Relaxed structures from a DFT study of In on Al's site at the threading screw (c-type) dislocation in AlN (P63mc)

They can include metastable forms and reference structures, such as a clean host or a free molecule. Learned potentials proposed many of the starting structures, and made any amorphous part.

The defect in the dipole's cell (Al335InN336), relaxed in r2SCAN:
672
Lattice="17.0646 -18.8737 2.4891 20.2065 18.8737 -2.4891 0 0 9.9566" pbc="T T T"
N 26.645 11.683 -1.419
N 17.381 11.668 -1.336
N 15.849 14.324 -1.335
N 20.461 11.692 -1.21
N 23.553 11.695 -1.238
N 18.912 14.404 -1.112
N 22.008 14.404 -1.056
Al 14.232 9.882 -1.022
Al 26.671 9.881 -0.874
Al 15.802 7.218 -0.823
Al 17.354 9.88 -0.768
Al 15.801 12.537 -0.836
N 20.45 17.11 -0.809
Al 25.115 7.193 -0.743
Al 20.454 9.887 -0.656
Al 23.561 9.89 -0.691
Al 25.119 12.579 -0.678
Al 17.348 4.502 -0.553
Al 18.901 7.188 -0.646
Al 22.008 7.19 -0.619
Al 18.901 12.584 -0.631
Al 22.008 12.585 -0.579
Al 20.454 4.496 -0.461
Al 23.572 4.494 -0.515
Al 17.341 15.276 -0.536
Al 20.453 15.279 -0.401
Al 18.904 1.808 -0.225
Al 22.019 1.807 -0.212
N 4.913 4.508 -0.11
N 31.186 1.873 -0.012
Al 23.525 -0.88 0.128
Al 1.796 0.886 0.08
Al 4.894 0.884 0.085
Al 35.95 0.883 0.12
N 7.979 4.615 0.096
Al 14.12 -0.922 0.202
Al 7.937 0.928 0.248
Al 32.755 0.936 0.239
N 9.333 2.074 0.172
N 32.837 4.524 0.214
N 27.946 -2.088 0.305
Al 26.565 -0.913 0.331
N 9.597 7.206 0.405
Al 15.77 -3.579 0.498
Al 25.082 -3.594 0.548
Al 6.452 3.596 0.479
N 11.068 -4.5 0.601
N 11.158 4.502 0.589
N 11.155 9.89 0.55
N 29.778 -4.515 0.689
Al 29.676 -1.447 0.719
Al 11.062 1.499 0.673
N 29.714 4.505 0.684
Al 12.667 -3.528 0.826
Al 7.978 6.348 0.809
N 12.709 7.201 0.762
Al 26.601 -6.349 0.907
Al 31.314 3.531 0.898
Al 9.446 3.771 0.882
N 28.189 7.192 0.883
N 14.259 9.893 0.88
Al 28.079 -3.774 1.002
N 12.872 1.959 1.04
N 26.634 9.878 1.026
N 7.978 -4.485 1.054
N 31.483 -1.944 1.063
N 26.617 4.487 1.127
N 14.281 4.551 1.099
N 15.817 7.206 1.078
N 17.364 9.892 1.131
N 15.814 12.584 1.06
Al 11.132 -6.284 1.18
N 9.562 -1.736 1.221
Al 11.117 6.301 1.169
N 25.082 7.189 1.153
N 20.451 9.894 1.245
N 23.542 9.897 1.209
N 25.092 12.597 1.224
Al 9.574 -8.989 1.32
Al 29.742 -6.31 1.278
N 4.902 -4.475 1.343
N 28.216 1.726 1.275
N 17.345 4.471 1.347
Al 29.781 6.28 1.284
N 18.902 7.179 1.254
N 21.994 7.184 1.282
Al 12.673 8.994 1.321
N 18.908 12.605 1.269
N 21.999 12.603 1.321
N 20.442 4.471 1.44
N 23.541 4.476 1.389
N 17.36 15.312 1.36
Al 9.565 -3.617 1.51
N 6.428 -1.774 1.525
Al 28.222 8.981 1.467
Al 14.227 11.681 1.473
N 20.454 15.305 1.497
Al 8.017 -6.3 1.551
Al 31.335 -3.666 1.592
N 34.406 -1.745 1.601
N 15.769 1.747 1.583
N 25.067 1.775 1.582
Al 28.207 3.603 1.562
Al 12.703 3.679 1.56
Al 14.236 6.341 1.577
Al 26.662 6.297 1.639
Al 15.789 9.001 1.621
N 3.349 -1.768 1.662
N 18.88 1.767 1.676
N 21.985 1.769 1.689
Al 25.105 8.984 1.718
Al 17.347 11.679 1.743
Al 26.653 11.652 1.664
Al 15.793 14.36 1.724
Al 17.335 6.294 1.815
Al 18.896 8.984 1.799
Al 22.002 8.989 1.834
Al 23.555 11.684 1.839
Al 6.468 -3.608 1.913
Al 15.772 3.605 1.918
Al 20.446 6.291 1.915
Al 23.554 6.295 1.864
Al 20.449 11.686 1.866
N 17.303 -0.931 1.997
N 20.425 -0.924 1.991
N 23.527 -0.931 2.032
N 1.793 0.927 1.981
N 4.898 0.932 1.991
N 35.942 0.936 2.017
Al 25.108 3.611 1.969
Al 18.891 14.382 1.965
Al 22.003 14.379 2.02
Al 3.358 -3.599 2.07
N 14.096 -0.977 2.122
N 7.943 0.942 2.113
Al 18.884 3.599 2.079
Al 21.995 3.6 2.096
Al 7.882 -0.886 2.222
N 26.572 -0.936 2.2
Al 32.784 -0.924 2.192
Al 10.671 -0.718 2.203
Al 14.136 0.945 2.191
N 32.735 0.997 2.16
N 18.866 -14.374 2.327
N 18.873 -3.61 2.267
N 21.987 -3.612 2.291
Al 4.891 -0.91 2.331
Al 29.318 0.746 2.3
Al 17.316 0.909 2.341
Al 26.529 0.895 2.278
Al 20.445 17.071 2.265
N 15.744 -14.37 2.417
N 20.431 -6.294 2.447
N 15.754 -3.617 2.394
Al 1.797 -0.907 2.366
Al 35.954 -0.905 2.355
Al 20.43 0.91 2.377
Al 23.527 0.912 2.371
N 10.972 0.999 2.435
N 6.471 3.622 2.385
N 17.316 -11.685 2.512
N 20.426 -11.678 2.484
N 18.875 -8.988 2.522
N 17.32 -6.297 2.496
N 23.546 -6.301 2.549
N 25.1 -3.621 2.452
N 29.607 -0.972 2.496
N 23.522 -11.646 2.607
N 15.768 -8.997 2.633
N 21.981 -8.977 2.558
N 14.204 -11.668 2.691
N 25.1 -8.994 2.743
N 14.209 -6.337 2.693
N 12.638 -3.68 2.731
Al 15.742 -1.768 2.732
Al 18.869 -1.781 2.672
Al 21.975 -1.781 2.695
Al 3.349 1.783 2.669
N 9.551 3.697 2.741
N 8.023 6.327 2.709
N 26.65 -6.319 2.808
Al 25.056 -1.784 2.826
Al 6.431 1.786 2.772
Al 34.384 1.774 2.77
N 31.285 3.689 2.804
Al 17.315 -15.294 2.867
Al 20.418 -15.295 2.851
N 12.642 -8.989 2.886
Al 20.428 -4.477 2.923
N 28.185 -3.67 2.873
Al 14.21 -15.291 3.036
Al 18.875 -12.596 3.03
N 11.075 -11.674 2.994
Al 17.329 -4.477 2.972
Al 23.529 -4.483 3.016
Al 9.489 1.851 3.045
Al 4.905 4.486 2.965
Al 15.774 -12.593 3.131
Al 21.969 -12.587 3.08
Al 17.334 -9.897 3.145
Al 20.426 -9.887 3.11
Al 18.882 -7.183 3.076
Al 21.975 -7.177 3.107
N 11.084 -6.3 3.081
Al 28.15 -1.817 3.134
N 11.158 6.278 3.07
Al 23.513 -9.871 3.229
N 9.534 -8.987 3.218
Al 15.792 -7.202 3.196
N 29.78 -6.284 3.178
Al 14.243 -4.537 3.179
Al 7.974 4.523 3.227
Al 32.893 4.543 3.244
N 29.734 6.3 3.188
N 12.709 8.972 3.221
Al 14.232 -9.885 3.325
Al 25.07 -7.197 3.291
Al 26.599 -4.516 3.316
Al 12.727 -1.958 3.318
Al 12.672 -12.576 3.376
N 9.424 -3.723 3.38
Al 31.371 1.97 3.394
N 28.057 3.726 3.441
N 28.191 8.992 3.367
N 14.265 11.672 3.371
Al 26.632 -9.879 3.48
Al 12.679 -7.2 3.478
N 7.957 -6.329 3.451
N 31.332 -3.56 3.497
N 12.67 3.523 3.458
N 14.249 6.272 3.472
N 26.605 6.337 3.54
Al 9.564 7.192 3.475
N 15.81 8.975 3.519
Al 11.122 -9.894 3.623
Al 28.187 -7.189 3.595
N 25.08 8.999 3.618
Al 11.123 9.887 3.63
N 17.374 11.671 3.638
N 26.635 11.672 3.565
N 15.85 14.356 3.608
Al 11.101 -4.512 3.667
Al 11.073 4.496 3.687
Al 29.738 4.503 3.741
N 17.349 6.267 3.713
N 18.909 8.972 3.698
N 21.998 8.985 3.735
N 23.549 11.701 3.74
Al 9.567 -7.207 3.837
Al 29.721 -4.499 3.769
N 6.428 -3.575 3.823
N 10.963 -1.373 3.8
N 15.786 3.562 3.808
N 20.445 6.272 3.814
N 23.533 6.281 3.766
N 20.458 11.691 3.767
N 29.597 1.403 3.911
N 25.067 3.579 3.88
Al 12.662 7.189 3.852
N 18.915 14.398 3.866
N 22.01 14.406 3.922
N 3.34 -3.571 3.969
N 18.885 3.572 3.978
N 21.98 3.572 3.995
Al 28.215 7.204 3.95
Al 14.227 9.88 3.959
N 7.903 -0.868 4.069
N 32.838 -0.84 4.107
N 14.126 0.866 4.105
N 26.525 0.862 4.133
Al 26.662 9.878 4.109
Al 15.799 12.557 4.131
Al 7.967 -4.594 4.17
Al 9.286 -2.055 4.205
N 4.88 -0.876 4.231
N 17.309 0.876 4.234
Al 14.198 4.486 4.153
Al 26.604 4.598 4.241
Al 15.777 7.188 4.155
Al 25.088 7.223 4.236
Al 17.344 9.876 4.207
N 20.465 17.109 4.166
Al 31.308 -1.85 4.304
N 1.795 -0.876 4.265
N 35.964 -0.869 4.25
N 20.424 0.879 4.275
N 23.511 0.876 4.27
Al 12.46 1.765 4.262
Al 27.9 2.06 4.271
Al 18.887 7.185 4.33
Al 20.447 9.887 4.322
Al 23.551 9.899 4.287
Al 18.899 12.58 4.347
Al 25.117 12.584 4.301
Al 4.9 -4.502 4.421
Al 17.314 4.492 4.422
Al 21.993 7.195 4.36
Al 22.006 12.588 4.4
Al 17.349 15.269 4.444
Al 20.432 4.497 4.516
Al 23.535 4.506 4.466
N 15.807 -1.824 4.628
N 18.895 -1.81 4.572
N 22.007 -1.811 4.596
Al 34.382 -1.797 4.641
N 3.379 1.811 4.569
Al 15.708 1.802 4.603
Al 20.457 15.278 4.576
Al 3.345 -1.806 4.746
Al 6.43 -1.808 4.661
N 25.135 -1.816 4.729
N 6.516 1.809 4.673
Al 18.861 1.807 4.746
Al 25.054 1.816 4.715
N 34.453 1.837 4.666
N 17.312 -15.258 4.767
N 20.425 -15.261 4.751
N 20.445 -4.497 4.823
Al 21.973 1.809 4.771
N 14.195 -15.249 4.931
N 18.877 -12.576 4.931
N 17.334 -4.505 4.872
N 23.566 -4.501 4.92
N 9.698 1.856 4.902
N 4.939 4.499 4.868
N 15.762 -12.571 5.031
N 21.986 -12.57 4.981
N 17.331 -9.893 5.045
N 20.437 -9.882 5.011
N 18.887 -7.193 4.976
N 21.997 -7.186 5.008
N 23.543 -9.874 5.128
N 15.791 -7.224 5.095
N 14.268 -4.613 5.075
N 28.324 -1.82 5.056
Al 17.349 -0.882 5.069
Al 20.444 -0.883 5.069
Al 23.55 -0.878 5.117
Al 1.819 0.887 5.059
Al 4.933 0.881 5.075
Al 35.997 0.889 5.09
N 8.057 4.514 5.118
N 32.927 4.637 5.139
Al 17.306 -17.089 5.168
N 14.212 -9.872 5.223
N 25.109 -7.202 5.188
N 26.677 -4.516 5.206
N 12.913 -2.073 5.152
Al 14.307 -0.927 5.229
Al 26.692 -0.887 5.244
Al 8.127 0.922 5.177
N 31.571 2.108 5.224
N 12.652 -12.529 5.266
Al 18.891 -3.577 5.346
Al 32.96 0.95 5.285
Al 18.873 -14.394 5.404
N 26.667 -9.888 5.379
N 12.65 -7.203 5.381
Al 21.993 -3.579 5.368
N 9.61 7.193 5.373
Al 15.772 -14.392 5.496
N 11.091 -9.886 5.525
N 28.232 -7.202 5.493
Al 20.436 -6.276 5.526
Al 15.794 -3.595 5.46
Al 25.092 -3.58 5.546
Al 6.477 3.579 5.474
N 11.156 9.88 5.529
Al 17.333 -11.695 5.59
Al 20.426 -11.687 5.562
Al 18.885 -8.985 5.599
Al 21.977 -8.976 5.639
Al 17.343 -6.284 5.57
Al 23.537 -6.279 5.631
N 11.089 -4.5 5.566
N 11.179 4.499 5.58
Al 23.513 -11.671 5.694
Al 15.798 -9 5.713
N 9.538 -7.198 5.738
N 29.804 -4.507 5.662
Al 11.183 -1.499 5.652
N 29.731 4.478 5.651
N 12.705 7.188 5.748
Al 14.237 -11.67 5.762
Al 25.08 -8.989 5.821
Al 14.269 -6.347 5.786
Al 29.809 1.701 5.765
Al 9.579 3.526 5.804
Al 8.018 6.292 5.78
Al 26.636 -6.299 5.88
Al 12.8 -3.77 5.861
Al 28.192 -3.567 5.901
Al 31.477 3.801 5.944
N 28.188 7.206 5.852
N 14.261 9.878 5.857
Al 12.679 -8.994 5.964
N 9.373 -1.959 6.017
N 14.268 4.483 6.035
N 26.645 9.901 6.008
N 15.843 12.544 6.03
Al 11.124 -11.68 6.081
Al 11.13 -6.3 6.145
N 7.966 -4.549 6.075
N 27.941 2.003 6.075
N 26.586 4.577 6.146
N 15.81 7.185 6.051
N 25.072 7.221 6.136
N 17.369 9.873 6.106
N 31.437 -1.832 6.186
N 12.684 1.736 6.201
Al 11.114 6.281 6.159
Al 29.777 6.295 6.249
N 18.903 7.175 6.231
N 20.454 9.892 6.223
N 23.542 9.909 6.188
N 18.917 12.596 6.249
N 25.104 12.609 6.2
Al 9.574 -8.991 6.295
Al 29.739 -6.292 6.265
N 4.901 -4.468 6.321
N 17.345 4.474 6.325
N 21.993 7.187 6.261
Al 12.675 8.983 6.299
N 22.006 12.606 6.3
N 20.444 4.472 6.418
N 23.534 4.479 6.365
Al 28.23 8.996 6.446
Al 14.239 11.667 6.441
N 17.381 15.297 6.35
Al 9.543 -3.678 6.537
N 34.445 -1.767 6.543
N 15.817 1.774 6.507
Al 12.681 3.616 6.49
Al 14.23 6.297 6.531
N 20.469 15.305 6.475
Al 8.011 -6.339 6.553
Al 31.329 -3.661 6.561
N 3.365 -1.764 6.647
N 6.477 -1.745 6.557
N 18.895 1.77 6.648
N 25.089 1.757 6.61
Al 28.148 3.706 6.631
Al 26.65 6.357 6.645
Al 15.789 8.985 6.594
Al 26.677 11.687 6.642
In 29.683 -0.808 6.695
N 21.996 1.768 6.673
Al 25.107 9.01 6.702
Al 17.362 11.655 6.72
Al 15.839 14.298 6.72
Al 17.337 6.293 6.792
Al 23.554 6.3 6.843
Al 18.901 8.978 6.777
Al 22.005 8.992 6.813
Al 20.458 11.683 6.845
Al 23.565 11.694 6.818
Al 6.474 -3.603 6.893
Al 15.778 3.608 6.895
Al 20.448 6.29 6.893
Al 18.911 14.375 6.944
N 17.348 -0.93 6.975
N 20.451 -0.924 6.97
N 23.57 -0.93 7.013
N 1.819 0.928 6.96
N 4.942 0.933 6.97
N 35.984 0.936 6.994
Al 25.103 3.616 6.95
Al 22.017 14.382 6.999
N 17.331 -17.057 7.067
Al 3.362 -3.596 7.052
N 14.302 -0.941 7.094
N 32.93 0.937 7.139
N 8.151 0.978 7.098
Al 18.889 3.601 7.054
Al 21.998 3.6 7.078
N 18.889 -3.61 7.247
N 26.761 -0.953 7.158
Al 8.109 -0.944 7.166
Al 32.935 -0.9 7.22
Al 11.575 0.716 7.183
Al 14.364 0.886 7.203
Al 26.712 0.972 7.243
Al 20.468 17.071 7.246
N 18.884 -14.373 7.305
N 22.001 -3.612 7.268
Al 1.813 -0.906 7.346
Al 4.929 -0.907 7.314
Al 35.979 -0.906 7.334
Al 17.353 0.911 7.316
N 15.775 -14.358 7.395
N 20.439 -6.296 7.426
N 15.777 -3.62 7.366
N 25.118 -3.615 7.44
N 11.273 -1 7.414
Al 20.446 0.91 7.356
Al 23.554 0.912 7.359
N 6.493 3.618 7.369
N 17.329 -11.679 7.49
N 20.439 -11.682 7.464
N 18.883 -8.988 7.5
N 21.992 -8.986 7.538
N 17.331 -6.299 7.472
N 23.553 -6.3 7.53
N 29.814 1.137 7.538
N 23.547 -11.678 7.591
N 15.779 -8.985 7.612
Al 3.374 1.783 7.644
N 14.231 -11.633 7.662
N 25.104 -9.004 7.718
N 14.225 -6.324 7.687
N 12.696 -3.696 7.72
Al 18.896 -1.781 7.655
Al 22.002 -1.782 7.671
Al 6.503 1.768 7.707
N 9.608 3.68 7.709
N 8.036 6.335 7.672
Al 17.335 -15.291 7.847
Al 20.436 -15.295 7.829
N 26.657 -6.341 7.77
N 28.222 -3.692 7.8
Al 15.814 -1.785 7.754
Al 25.13 -1.761 7.772
Al 34.446 1.782 7.787
N 31.356 3.703 7.796
N 12.647 -8.979 7.865
Al 17.343 -4.483 7.947
Al 20.44 -4.479 7.901
Al 4.917 4.478 7.947
Al 14.242 -15.268 7.996
Al 18.885 -12.596 8.009
N 11.088 -11.665 7.984
N 11.089 -6.275 8.046
Al 23.54 -4.478 8
Al 12.756 -1.851 8.025
Al 15.788 -12.581 8.106
Al 21.981 -12.596 8.062
Al 17.341 -9.892 8.125
Al 20.433 -9.89 8.089
Al 18.888 -7.184 8.054
Al 21.982 -7.181 8.085
Al 31.393 1.833 8.085
N 11.162 6.298 8.061
N 29.742 6.282 8.146
Al 23.525 -9.89 8.205
N 9.539 -8.968 8.196
Al 15.803 -7.195 8.183
N 29.781 -6.305 8.166
Al 14.272 -4.521 8.206
Al 8.003 4.535 8.156
N 12.712 8.982 8.199
Al 14.244 -9.863 8.306
Al 25.074 -7.207 8.262
Al 26.618 -4.545 8.251
Al 9.519 1.957 8.296
Al 32.925 4.527 8.282
N 28.197 8.98 8.346
N 14.27 11.668 8.343
Al 12.719 -12.514 8.365
N 7.997 -6.27 8.448
N 31.43 -3.718 8.43
N 9.576 -3.522 8.435
N 12.823 3.722 8.361
N 14.291 6.326 8.432
Al 26.634 -9.893 8.456
Al 12.683 -7.188 8.452
Al 28.146 -1.998 8.46
N 28.218 3.544 8.512
N 26.646 6.282 8.538
Al 9.566 7.194 8.459
N 15.822 8.991 8.495
Al 11.125 -9.879 8.605
Al 28.187 -7.201 8.577
Al 11.145 4.51 8.646
N 25.094 8.985 8.599
Al 11.122 9.879 8.608
Al 11.173 -4.495 8.664
Al 29.769 -4.515 8.743
Al 29.823 4.495 8.745
N 17.364 6.276 8.695
N 23.549 6.272 8.742
N 18.917 8.973 8.678
N 22.004 8.982 8.713
Al 9.585 -7.187 8.828
N 6.46 -3.56 8.784
N 29.851 -1.323 8.793
N 11.283 1.373 8.779
N 15.82 3.575 8.805
N 25.102 3.566 8.84
N 20.457 6.271 8.793
Al 12.68 7.202 8.818
Al 28.234 7.188 8.941
N 3.36 -3.569 8.95
N 18.909 3.572 8.954
N 22.005 3.572 8.976
Al 8.047 -4.485 9.129
N 8.118 -0.864 9.081
N 32.957 -0.865 9.077
N 14.345 0.868 9.05
N 26.766 0.874 9.149
Al 31.518 -1.993 9.178
Al 9.782 -1.765 9.238
N 1.817 -0.877 9.244
N 4.935 -0.874 9.207
N 35.993 -0.873 9.232
N 17.369 0.877 9.215
Al 28.511 1.726 9.222
Al 12.96 2.053 9.185
Al 26.69 4.489 9.203
Al 14.28 4.592 9.152
N 20.459 0.88 9.255
N 23.577 0.878 9.251
Al 4.931 -4.49 9.396
N 3.349 1.812 9.543
Al 6.535 -1.8 9.577
N 18.87 -1.808 9.555
N 21.985 -1.811 9.57
N 6.438 1.825 9.603
Al 15.817 1.808 9.644
Al 25.183 1.805 9.634
N 17.326 -15.258 9.747
N 20.438 -15.261 9.728
Al 3.38 -1.803 9.717
N 15.732 -1.808 9.655
N 25.077 -1.822 9.667
Al 34.431 -1.803 9.657
N 34.367 1.815 9.69
N 20.432 -4.496 9.802
N 14.215 -15.25 9.9
N 18.88 -12.574 9.909
N 17.31 -4.496 9.85
N 23.546 -4.507 9.899
N 12.55 -1.856 9.882
N 15.767 -12.566 10.007
N 21.989 -12.576 9.961
N 17.324 -9.884 10.025
N 20.433 -9.883 9.99
N 18.876 -7.188 9.955
N 21.987 -7.189 9.985
Al 20.429 -0.883 10.047
N 23.536 -9.883 10.102
N 15.766 -7.194 10.08
N 26.613 -4.617 10.148
N 14.19 -4.514 10.097
Al 17.314 -0.88 10.058
Al 17.33 -17.089 10.15
N 14.21 -9.867 10.205
N 25.086 -7.231 10.162
N 12.67 -12.541 10.263
N 12.637 -7.193 10.35
Al 18.876 -3.576 10.324
Al 21.981 -3.578 10.347
Al 18.882 -14.393 10.383
N 26.664 -9.891 10.358
Al 15.782 -14.387 10.471
Al 20.428 -11.688 10.541
N 11.091 -9.884 10.502
N 28.221 -7.212 10.479
Al 20.429 -6.275 10.503
Al 17.334 -11.689 10.568
Al 18.881 -8.982 10.578
Al 21.974 -8.978 10.615
Al 17.331 -6.276 10.553
Al 23.527 -6.286 10.604
Al 23.517 -11.676 10.664
Al 15.789 -8.982 10.693
N 9.541 -7.192 10.725
Al 14.245 -11.666 10.751
Al 25.07 -9.004 10.798
Al 14.229 -6.293 10.758
Al 12.677 -8.983 10.942
Al 11.127 -11.682 11.052
N 17.298 -17.062 12.051
